Relaxed structures from a DFT study of interstitial H near the interface of amorphous HfO2 on amorphous In3GaZn2O8

They can include metastable forms and reference structures, such as a clean host or a free molecule. Learned potentials proposed many of the starting structures, and made any amorphous part.

A periodic cell (Ga10HHf40In30O160Zn20, net moment 1 μB), relaxed in r2SCAN:
261
Lattice="11 0 0 0 11 0 0 0 26.6804" pbc="T T T"
O 4.33 5.706 0.328
In 1.723 9.244 0.286
O 5.069 10.966 0.501
Ga 0.831 4.064 0.74
O 3.474 8.235 0.724
O 10.493 5.365 0.887
In 9.615 1.814 0.953
Zn 5.061 1.841 1.073
O 0.41 7.751 1.115
O 6.98 5.272 1.431
Zn 6.901 7.372 1.432
O 7.422 9.633 1.478
O 8.852 7.318 1.564
In 9.626 9.363 1.806
O 0.552 2.597 1.889
O 0.711 10.176 1.922
O 1.928 5.014 2.004
In 4.848 9.486 1.977
In 1.839 0.941 2.078
In 3.66 6.467 2.118
Zn 7.234 0.373 2.331
In 8.871 5.249 2.325
O 3.554 2.148 2.396
Ga 0.737 6.44 2.41
O 9.243 0.381 2.477
O 6.392 2.227 2.521
Zn 5.924 4.086 2.492
O 9.116 3.182 2.743
O 5.384 7.583 2.759
O 3.134 10.392 2.967
Zn 3.017 3.763 3.334
O 2.126 7.308 3.304
O 4.583 4.994 3.488
O 5.797 10.664 3.557
O 10.515 5.869 3.661
Zn 4.298 0.874 3.792
In 1.57 9.214 3.777
O 10.287 9.057 3.898
Zn 7.751 2.407 3.958
In 10.964 3.418 3.964
O 0.71 1.286 4.212
O 7.886 5.616 4.22
In 9.981 0.108 4.523
In 5.77 6.569 4.668
In 9.25 7.356 4.692
O 8.031 0.67 4.94
O 1.849 3.837 4.863
O 7.285 8.07 4.914
O 3.542 1.393 5.433
In 6.66 9.927 5.355
O 9.782 3.665 5.648
O 7.048 3.081 5.654
Ga 8.076 4.644 5.836
O 3.874 6.888 5.753
O 1.891 9.165 5.841
In 1.568 1.4 6.179
In 2.611 5.248 6.223
O 6.307 5.466 6.35
O 4.761 9.716 6.384
O 10.747 0.114 6.517
O 9.897 8.004 6.557
Ga 3.418 8.434 6.624
Ga 4.26 0.446 6.847
Zn 5.483 3.577 6.842
In 7.65 1.444 6.944
Zn 0.328 9.23 6.976
O 7.503 10.372 7.224
O 5.582 1.571 7.41
O 8.799 5.376 7.422
O 0.995 5.59 7.44
O 3.798 4.177 7.502
In 10.543 4.038 7.67
O 2.724 0.423 7.835
O 0.853 2.36 7.931
Ga 9.132 7.12 7.929
O 9.074 2.348 8.103
Zn 6.459 6.043 8.142
O 2.986 8.114 8.448
In 10.352 0.619 8.555
O 6.358 4.064 8.788
O 7.536 7.598 8.758
O 0.544 9.776 8.884
Zn 1.388 6.711 8.975
In 7.05 9.725 9.112
O 10.385 7.052 9.284
Zn 5.42 1.334 9.401
Zn 2.122 2.087 9.367
In 2.656 10.001 9.434
In 4.351 4.47 9.534
O 4.925 10.411 9.606
O 7.281 1.175 9.737
O 5.328 6.417 9.743
O 9.095 10.049 9.745
In 8.019 3.352 9.774
O 10.034 4.282 9.811
O 4.005 2.47 9.9
O 2.675 5.664 10.173
Ga 10.531 8.809 10.273
O 10.453 1.248 10.516
In 3.73 7.418 10.601
O 2.305 0.553 10.739
Ga 9.781 5.943 10.791
O 1.293 7.91 10.756
In 6.981 7.088 11.021
O 6.605 9.117 11.149
O 1.653 3.047 11.178
O 7.986 5.288 11.178
In 8.571 0.579 11.259
O 9.158 7.689 11.35
In 10.618 3.079 11.607
O 3.489 9.183 11.614
Ga 5.115 10.157 11.567
Zn 0.765 0.403 11.842
O 8.509 2.713 11.795
In 3.567 1.98 11.938
O 4.037 4.11 12.097
In 2.042 4.892 12.058
O 10.832 9.704 12.084
O 5.424 0.914 12.249
O 10.86 5.297 12.196
O 5.245 6.837 12.454
In 1.371 8.367 12.796
Zn 8.1 4.265 12.914
O 8.068 10.694 13.034
In 9.127 8.807 13.117
O 10.824 1.522 13.156
Ga 4.992 5.175 13.201
O 2.211 6.497 13.463
O 2.616 1.029 13.561
O 5.221 9.87 13.673
O 6.416 4.188 13.765
O 1.227 3.935 13.934
Zn 5.811 8.034 13.927
O 10.687 7.625 14.03
O 7.671 7.672 14.008
Hf 6.384 0.433 14.189
Zn 3.403 10.397 14.261
O 9.24 4.696 14.425
Hf 0.087 5.669 14.386
Zn 9.808 0.745 14.685
Hf 1.2 2.082 14.666
O 2.288 8.806 14.687
O 4.324 5.326 14.963
O 5.238 1.963 15.07
O 8.101 0.486 15.376
Hf 3.108 6.966 15.366
O 0.5 10.962 15.391
Zn 8.258 6.656 15.48
O 4.876 7.981 15.649
O 10.453 2.46 15.67
Hf 5.82 3.933 15.719
O 1.534 5.825 15.963
O 2.477 2.402 16.221
O 3.192 10.78 16.237
O 5.901 10.796 16.186
O 7.509 2.851 16.349
O 10.043 6.015 16.286
H 10.392 8.027 16.332
Hf 9.287 3.909 16.413
O 6.934 5.478 16.37
Hf 1.506 9.818 16.613
Hf 4.394 1.269 16.835
O 7.639 7.961 17.005
O 10.732 8.321 17.2
Hf 5.78 8.937 17.16
Hf 7.787 0.973 17.29
O 4.686 3.428 17.324
O 2.486 7.86 17.294
O 0.141 4.135 17.625
O 9.426 10.694 17.668
Hf 0.69 6.357 17.751
Hf 2.027 3.314 17.908
O 9.253 2.097 18.233
O 8.618 4.664 18.203
O 5.96 1.295 18.314
Hf 7.066 6.022 18.336
O 5.295 7.396 18.409
Hf 8.879 8.866 18.4
O 1.3 10.664 18.44
O 4.471 9.902 18.51
O 7.179 10.002 18.547
O 3.377 1.898 18.67
O 2.192 5.177 18.748
O 0.906 2.117 19.097
Hf 10.493 0.566 19.201
O 5.963 4.84 19.349
Hf 5.242 3.017 19.449
Hf 10.027 3.673 19.442
Hf 3.583 8.142 19.352
O 10.652 5.859 19.527
O 8.312 7.195 19.5
O 1.437 7.685 19.68
O 10.037 9.454 19.947
Hf 2.499 0.665 20.072
Hf 5.871 10.691 20.052
O 6.82 2.455 20.51
O 4.506 1.035 20.723
O 9.83 1.922 20.689
O 8.694 4.494 20.727
Hf 1.508 5.761 20.687
O 3.587 6.597 20.673
O 2.7 9.681 20.703
O 5.073 9.032 20.908
O 0.631 0.162 20.98
O 0.485 3.972 21.031
O 4.262 3.69 21.129
Hf 9.274 6.336 21.164
Hf 0.694 9.059 21.185
O 7.338 10.64 21.362
O 2.286 1.904 21.702
O 0.095 6.966 21.882
Hf 7.481 3.482 22.017
Hf 0.306 2.113 22.091
O 8.021 7.61 22.099
Hf 4.388 5.488 22.22
O 6.398 5.197 22.386
O 2.248 5.621 22.559
Hf 3.897 9.108 22.596
Hf 4.138 2.138 22.651
Hf 8.192 9.526 22.678
O 1.953 8.548 22.807
O 10.211 9.393 22.772
O 4.178 0.013 23.102
O 8.844 5.35 23.076
O 6.177 2.342 23.243
O 8.899 2.592 23.267
O 4.802 7.348 23.269
O 4.03 4.042 23.616
O 0.599 0.653 23.719
O 0.439 3.23 23.803
Hf 7.244 6.582 23.818
Hf 1.347 6.864 23.856
O 8.616 10.912 24.243
O 7.255 8.643 24.265
O 3.212 1.823 24.547
Hf 9.731 4.179 24.54
Hf 7.515 1.686 24.682
Hf 10.502 10.227 24.695
O 3.749 9.173 24.845
O 6.126 0.171 24.91
O 10.919 5.891 24.893
O 5.746 5.769 25.003
O 2.798 6.29 25.058
O 0.585 8.486 25.236
Hf 4.116 0.098 25.259
Hf 1.175 1.862 25.281
O 8.032 3.504 25.468
O 8.393 6.261 25.486
Hf 3.863 4.282 25.595
Hf 4.482 7.361 25.611
Hf 7.269 9.881 26.093
O 10.837 0.534 26.197
O 10.591 3.091 26.177
O 9.279 9.131 26.205
O 5.295 3.1 26.324
O 2.158 3.499 26.267
Zn 6.749 4.657 26.314
Hf 10.021 7.097 26.354
O 2.379 0.292 26.488
O 7.925 0.949 26.626
O 6.048 8.259 26.555

A periodic cell (Ga10HHf40In30O160Zn20, charge -1), relaxed in r2SCAN:
261
Lattice="11 0 0 0 11 0 0 0 26.6804" pbc="T T T"
O 7.894 0.956 0.001
O 4.32 5.718 0.339
In 1.707 9.241 0.25
O 5.044 0.005 0.517
Ga 0.837 4.074 0.74
O 3.444 8.244 0.736
In 9.618 1.829 0.95
O 10.504 5.386 0.914
Zn 5.055 1.873 1.073
O 0.383 7.784 1.129
O 6.987 5.292 1.439
Zn 6.895 7.381 1.428
O 7.407 9.635 1.486
O 8.841 7.327 1.601
In 9.602 9.38 1.788
O 0.575 2.606 1.915
In 4.854 9.491 1.946
O 0.691 10.209 1.897
In 1.874 0.946 1.978
O 1.927 5.039 1.991
In 3.642 6.495 2.116
Zn 7.208 0.423 2.235
In 8.872 5.253 2.34
O 3.559 2.157 2.409
Ga 0.715 6.447 2.4
O 9.223 0.399 2.477
O 6.405 2.273 2.513
Zn 5.907 4.115 2.468
O 9.13 3.189 2.761
O 5.369 7.599 2.767
O 3.122 10.404 2.929
Zn 3.015 3.787 3.298
O 2.095 7.326 3.301
O 4.583 5.013 3.483
O 5.783 10.708 3.521
O 10.498 5.907 3.667
In 1.526 9.242 3.692
Zn 4.243 0.852 3.816
O 10.255 9.085 3.884
Zn 7.733 2.426 3.967
In 10.986 3.385 3.977
O 7.879 5.62 4.237
O 0.683 1.275 4.252
In 9.939 0.124 4.508
In 5.765 6.582 4.664
In 9.232 7.372 4.665
O 1.849 3.931 4.799
O 8.002 0.696 4.948
O 7.279 8.1 4.869
In 6.635 9.953 5.303
O 3.496 1.355 5.466
O 9.789 3.663 5.634
O 7.046 3.1 5.681
O 3.834 6.923 5.667
O 1.841 9.305 5.746
Ga 8.082 4.653 5.855
In 1.538 1.18 6.214
In 2.61 5.274 6.206
O 4.737 9.723 6.308
O 6.312 5.52 6.367
O 10.658 0.053 6.51
O 9.899 7.948 6.542
Ga 3.35 8.482 6.513
Ga 4.252 0.425 6.885
Zn 5.492 3.601 6.872
In 7.623 1.43 6.971
Zn 0.318 9.184 6.971
O 7.45 10.353 7.191
O 5.557 1.583 7.402
O 8.822 5.329 7.438
O 3.82 4.252 7.499
O 1.012 5.556 7.452
In 10.583 3.997 7.654
O 2.724 0.314 7.876
O 0.859 2.278 7.906
Ga 9.148 7.068 7.933
O 9.086 2.34 8.069
Zn 6.362 6.081 8.175
O 2.845 8.112 8.25
In 10.327 0.595 8.556
O 7.541 7.569 8.739
O 6.334 4.094 8.793
O 0.504 9.776 8.847
Zn 1.477 6.745 8.957
In 7.027 9.687 9.085
O 10.425 7.04 9.27
Zn 5.414 1.32 9.415
Zn 2.129 1.964 9.351
In 2.644 9.816 9.512
In 4.314 4.485 9.558
O 4.964 10.39 9.576
O 7.289 1.195 9.658
In 8.024 3.375 9.73
O 9.063 10.041 9.712
O 10.052 4.257 9.777
O 5.276 6.449 9.823
O 3.991 2.463 9.868
O 2.65 5.674 10.217
Ga 10.524 8.817 10.252
O 10.442 1.22 10.51
O 2.317 0.477 10.723
O 1.35 8.045 10.698
Ga 9.811 5.927 10.763
In 7.016 7.079 11.01
O 8.017 5.276 11.141
In 3.76 7.217 11.112
O 6.645 9.106 11.144
In 8.533 0.578 11.225
O 1.659 2.986 11.171
O 9.177 7.683 11.318
In 10.606 3.056 11.586
O 3.554 9.183 11.6
Ga 5.161 10.15 11.558
O 8.485 2.699 11.73
Zn 0.779 0.418 11.855
In 3.581 1.949 11.916
O 4.068 4.11 12.068
In 2.035 4.816 12.094
O 10.882 5.253 12.149
O 10.825 9.72 12.07
O 5.452 0.913 12.199
O 5.402 6.793 12.534
In 1.366 8.37 12.788
Zn 8.056 4.224 12.877
O 8.066 10.702 13.003
O 10.837 1.561 13.149
In 9.15 8.818 13.097
O 2.611 6.617 13.171
Ga 4.969 5.141 13.267
O 2.633 1.025 13.543
O 5.243 9.883 13.668
O 6.4 4.139 13.764
O 10.723 7.518 13.837
O 1.271 3.973 13.954
O 7.733 7.701 14.034
Zn 5.879 8.067 13.991
Hf 6.403 0.44 14.216
O 9.247 4.518 14.349
Zn 3.422 10.403 14.316
Hf 10.986 5.602 14.366
Zn 9.828 0.776 14.698
Hf 1.232 2.069 14.689
O 2.275 8.799 14.676
O 4.319 5.322 15.009
O 5.219 1.946 15.054
O 0.561 0.026 15.337
O 8.132 0.416 15.368
Hf 3.139 7.012 15.392
Zn 8.26 6.74 15.562
O 10.489 2.455 15.691
Hf 5.861 3.909 15.746
O 4.92 8.006 15.668
O 1.446 6.013 15.871
O 2.499 2.451 16.223
O 9.963 5.926 16.157
O 5.924 10.803 16.195
O 7.503 2.775 16.329
O 3.206 10.779 16.253
Hf 9.246 3.868 16.419
O 6.985 5.444 16.379
Hf 1.424 9.794 16.616
Hf 4.388 1.267 16.842
O 7.621 7.951 17.041
O 10.941 8.452 17.157
Hf 5.81 8.959 17.228
Hf 7.8 0.86 17.311
O 4.756 3.412 17.34
O 2.632 7.914 17.313
O 0.075 4.134 17.619
O 9.494 10.648 17.633
Hf 0.454 6.501 17.698
Hf 1.949 3.333 17.919
H 9.695 6.938 18.099
O 8.596 4.622 18.233
O 5.962 1.282 18.332
O 9.218 2.038 18.262
Hf 9.121 8.709 18.277
Hf 7.07 6.028 18.38
O 5.294 7.386 18.421
O 1.334 10.694 18.446
O 7.235 10.019 18.529
O 4.493 9.904 18.572
O 3.358 1.926 18.673
O 2.161 5.153 18.752
O 0.859 2.121 19.109
Hf 10.483 0.52 19.21
Hf 3.537 8.124 19.27
Hf 5.236 3.005 19.44
O 5.962 4.837 19.391
Hf 10.014 3.637 19.458
O 10.652 5.771 19.626
O 8.193 7.199 19.624
O 1.39 7.676 19.679
O 10.046 9.433 19.947
Hf 2.526 0.632 20.048
Hf 5.949 10.709 20.059
O 6.8 2.442 20.541
Hf 1.489 5.732 20.64
O 4.521 1.03 20.723
O 9.824 1.878 20.715
O 3.578 6.626 20.661
O 2.726 9.638 20.696
O 8.704 4.456 20.78
O 0.661 0.138 20.981
O 5.173 9.095 21
O 4.253 3.687 21.133
O 0.503 3.917 21.068
Hf 9.243 6.328 21.159
Hf 0.692 9.034 21.177
O 7.412 10.713 21.386
O 2.303 1.874 21.694
O 0.066 6.977 21.91
Hf 7.448 3.484 22.033
Hf 0.327 2.091 22.062
Hf 4.367 5.495 22.18
O 8.039 7.618 22.181
O 6.378 5.214 22.394
O 2.239 5.62 22.54
Hf 4.129 2.139 22.634
Hf 3.909 9.116 22.565
Hf 8.172 9.541 22.694
O 1.948 8.547 22.817
O 10.187 9.423 22.791
O 4.17 0.018 23.118
O 8.804 5.338 23.122
O 6.155 2.354 23.291
O 8.851 2.59 23.308
O 4.775 7.346 23.296
O 4.017 4.056 23.61
O 0.618 0.635 23.735
O 0.412 3.205 23.809
Hf 7.223 6.592 23.824
Hf 1.328 6.857 23.812
O 7.206 8.66 24.299
O 8.588 10.915 24.296
Hf 9.72 4.168 24.534
O 3.199 1.835 24.553
Hf 7.491 1.708 24.712
Hf 10.491 10.237 24.687
O 6.111 0.181 24.935
O 10.898 5.894 24.897
O 3.716 9.189 24.875
O 5.727 5.772 25.021
O 2.774 6.292 25.065
Hf 4.106 0.11 25.249
O 0.558 8.489 25.239
Hf 1.166 1.879 25.269
O 8.057 3.5 25.539
O 8.359 6.301 25.526
Hf 3.863 4.3 25.58
Hf 4.453 7.368 25.593
Hf 7.256 9.876 26.085
O 10.82 0.562 26.202
O 10.605 3.117 26.205
O 9.271 9.138 26.227
O 5.303 3.123 26.327
O 2.171 3.495 26.283
Zn 6.758 4.687 26.313
Hf 10.013 7.1 26.35
O 2.367 0.305 26.507
O 5.998 8.287 26.593

A periodic cell (Ga10HHf40In30O160Zn20, net moment 1 μB), relaxed in r2SCAN:
261
Lattice="11 0 0 0 11 0 0 0 26.6804" pbc="T T T"
O 4.336 5.713 0.329
In 1.727 9.246 0.294
O 5.069 10.977 0.517
O 3.479 8.239 0.729
Ga 0.829 4.069 0.752
O 10.496 5.372 0.899
In 9.615 1.818 0.961
Zn 5.054 1.852 1.082
O 0.415 7.752 1.127
O 6.98 5.279 1.433
Zn 6.903 7.379 1.434
O 7.422 9.632 1.48
O 8.854 7.321 1.574
In 9.624 9.367 1.812
O 0.553 2.602 1.905
O 0.71 10.177 1.932
O 1.929 5.017 2.016
In 4.849 9.488 1.983
In 1.839 0.941 2.08
In 3.659 6.471 2.118
Zn 7.228 0.378 2.312
In 8.87 5.249 2.327
O 3.55 2.15 2.405
Ga 0.737 6.441 2.423
O 9.238 0.384 2.486
O 6.388 2.23 2.529
Zn 5.926 4.09 2.492
O 9.111 3.182 2.749
O 5.385 7.584 2.763
O 3.134 10.393 2.974
Zn 3.013 3.766 3.34
O 2.128 7.31 3.313
O 4.581 4.994 3.488
O 5.8 10.667 3.56
O 10.513 5.865 3.67
Zn 4.299 0.875 3.794
In 1.567 9.216 3.779
O 10.284 9.056 3.904
Zn 7.749 2.395 3.962
In 10.959 3.415 3.967
O 0.706 1.283 4.218
O 7.88 5.61 4.221
In 9.977 0.107 4.527
In 5.765 6.563 4.667
In 9.245 7.353 4.689
O 1.844 3.826 4.874
O 7.28 8.061 4.924
O 8.029 0.664 4.952
O 3.538 1.395 5.435
In 6.66 9.922 5.354
O 7.039 3.068 5.658
O 9.772 3.654 5.651
Ga 8.064 4.635 5.833
O 3.869 6.876 5.755
O 1.886 9.16 5.844
In 1.564 1.41 6.181
In 2.61 5.238 6.231
O 6.292 5.452 6.348
O 4.754 9.71 6.377
O 10.745 0.113 6.521
O 9.887 8.002 6.556
Ga 3.415 8.427 6.613
Ga 4.252 0.438 6.841
Zn 5.472 3.561 6.835
In 7.638 1.432 6.952
Zn 0.318 9.227 6.973
O 7.492 10.36 7.233
O 5.571 1.557 7.422
O 8.782 5.371 7.417
O 0.983 5.58 7.434
O 3.79 4.155 7.508
In 10.529 4.031 7.667
O 2.72 0.423 7.838
O 0.846 2.355 7.944
Ga 9.106 7.119 7.92
O 9.064 2.335 8.109
Zn 6.462 6.025 8.139
O 2.992 8.106 8.44
In 10.347 0.614 8.556
O 6.357 4.043 8.782
O 7.517 7.596 8.76
O 0.535 9.772 8.883
Zn 1.359 6.689 8.97
In 7.038 9.716 9.123
O 10.352 7.038 9.274
Zn 5.399 1.302 9.411
Zn 2.125 2.075 9.372
In 2.646 9.993 9.424
In 4.361 4.437 9.538
O 4.908 10.378 9.627
O 7.263 1.154 9.738
In 8.009 3.339 9.776
O 10.021 4.273 9.802
O 5.346 6.382 9.751
O 9.088 10.039 9.755
O 3.998 2.447 9.922
O 2.68 5.639 10.147
Ga 10.518 8.795 10.267
O 10.438 1.238 10.521
In 3.739 7.401 10.527
O 2.31 0.535 10.749
O 1.261 7.873 10.704
Ga 9.774 5.936 10.789
In 6.981 7.085 11.041
O 1.646 3.021 11.204
O 7.988 5.279 11.192
O 6.611 9.124 11.177
In 8.545 0.564 11.26
O 9.152 7.689 11.351
In 10.602 3.079 11.589
O 3.457 9.126 11.589
Ga 5.085 10.121 11.598
Zn 0.754 0.404 11.825
O 8.499 2.697 11.791
In 3.551 1.953 11.968
In 2.054 4.886 12.035
O 4.038 4.086 12.107
O 10.869 9.695 12.104
O 10.874 5.273 12.172
O 5.399 0.891 12.266
O 5.286 6.815 12.474
In 1.435 8.323 12.726
Zn 8.084 4.247 12.924
In 9.142 8.803 13.123
O 8.124 10.736 13.09
O 10.822 1.516 13.169
Ga 4.995 5.154 13.215
O 2.284 6.487 13.421
O 2.564 0.995 13.606
O 5.169 9.842 13.657
O 6.411 4.155 13.788
O 1.248 3.96 13.94
O 10.714 7.587 13.914
O 7.688 7.7 14.05
Zn 5.816 8.018 13.956
Hf 6.317 0.419 14.228
O 9.298 4.581 14.398
Hf 0.06 5.684 14.37
Zn 3.382 10.375 14.387
H 0.549 10.181 14.498
Zn 9.639 0.822 14.577
Hf 1.185 2.159 14.648
O 2.236 8.794 14.681
O 4.321 5.314 14.972
O 5.203 1.953 15.087
Hf 3.109 6.958 15.34
O 0.261 10.64 15.297
O 8.012 0.45 15.442
Zn 8.291 6.742 15.557
O 10.447 2.339 15.696
O 4.866 7.971 15.67
Hf 5.821 3.928 15.754
O 1.512 5.867 15.934
O 5.732 10.738 16.139
O 2.436 2.413 16.225
O 10.015 5.984 16.243
O 2.994 10.792 16.31
O 7.509 2.847 16.367
Hf 9.296 3.879 16.405
O 6.938 5.488 16.369
Hf 4.315 1.234 16.84
Hf 1.408 9.622 16.816
O 7.641 7.964 17.047
Hf 5.796 8.932 17.187
O 4.645 3.414 17.327
O 2.475 7.891 17.296
Hf 7.798 0.967 17.355
O 10.783 8.28 17.437
O 0.129 4.108 17.595
Hf 0.602 6.395 17.699
O 9.491 10.713 17.683
Hf 2.021 3.327 17.927
O 8.645 4.676 18.18
O 5.932 1.29 18.295
O 9.229 2.1 18.282
Hf 7.091 6.031 18.34
O 5.303 7.397 18.432
Hf 9.017 8.838 18.359
O 4.483 9.907 18.521
O 7.213 10.059 18.504
O 1.282 10.641 18.52
O 3.354 1.887 18.68
O 2.173 5.188 18.738
O 0.887 2.128 19.124
Hf 10.469 0.577 19.274
O 5.984 4.818 19.318
Hf 5.238 3.011 19.442
Hf 10.04 3.69 19.447
Hf 3.639 8.159 19.431
O 10.672 5.869 19.525
O 8.347 7.203 19.496
O 1.506 7.727 19.77
O 9.998 9.503 20.023
Hf 5.891 10.708 20.033
Hf 2.498 0.688 20.117
O 6.827 2.434 20.494
O 4.514 1.04 20.73
O 9.813 1.956 20.73
O 8.685 4.515 20.709
Hf 1.53 5.783 20.667
O 3.638 6.563 20.671
O 2.72 9.726 20.763
O 5.074 9.033 20.908
O 0.631 0.193 21.032
O 0.479 3.994 21.046
O 4.291 3.691 21.139
Hf 9.289 6.349 21.163
Hf 0.703 9.08 21.215
O 7.321 10.643 21.38
O 2.295 1.937 21.73
O 0.102 6.98 21.891
Hf 7.499 3.469 21.998
Hf 0.308 2.149 22.116
O 8.025 7.612 22.098
Hf 4.406 5.489 22.239
O 6.418 5.188 22.389
O 2.262 5.635 22.55
Hf 3.906 9.133 22.621
Hf 4.153 2.147 22.664
Hf 8.211 9.527 22.673
O 1.967 8.56 22.835
O 10.227 9.39 22.808
O 4.189 0.034 23.122
O 8.864 5.356 23.075
O 6.194 2.347 23.243
O 8.91 2.605 23.279
O 4.815 7.361 23.275
O 4.036 4.042 23.627
O 0.601 0.67 23.742
O 0.447 3.252 23.829
Hf 7.261 6.58 23.816
Hf 1.352 6.863 23.849
O 7.279 8.644 24.267
O 8.621 10.918 24.25
O 3.22 1.837 24.571
Hf 9.728 4.197 24.556
Hf 7.524 1.691 24.687
Hf 10.508 10.235 24.712
O 6.132 0.179 24.923
O 10.933 5.899 24.908
O 3.762 9.187 24.857
O 5.756 5.775 25.001
O 2.808 6.291 25.053
Hf 4.123 0.112 25.278
Hf 1.177 1.872 25.299
O 0.591 8.491 25.252
O 8.036 3.503 25.485
O 8.411 6.248 25.487
Hf 3.86 4.285 25.603
Hf 4.489 7.364 25.608
Hf 7.278 9.882 26.091
O 10.842 0.543 26.22
O 10.591 3.099 26.193
O 9.286 9.135 26.217
O 5.295 3.11 26.337
O 2.161 3.506 26.287
Zn 6.748 4.661 26.316
Hf 10.033 7.103 26.361
O 2.382 0.297 26.506
O 7.928 0.949 26.636
O 6.055 8.262 26.551
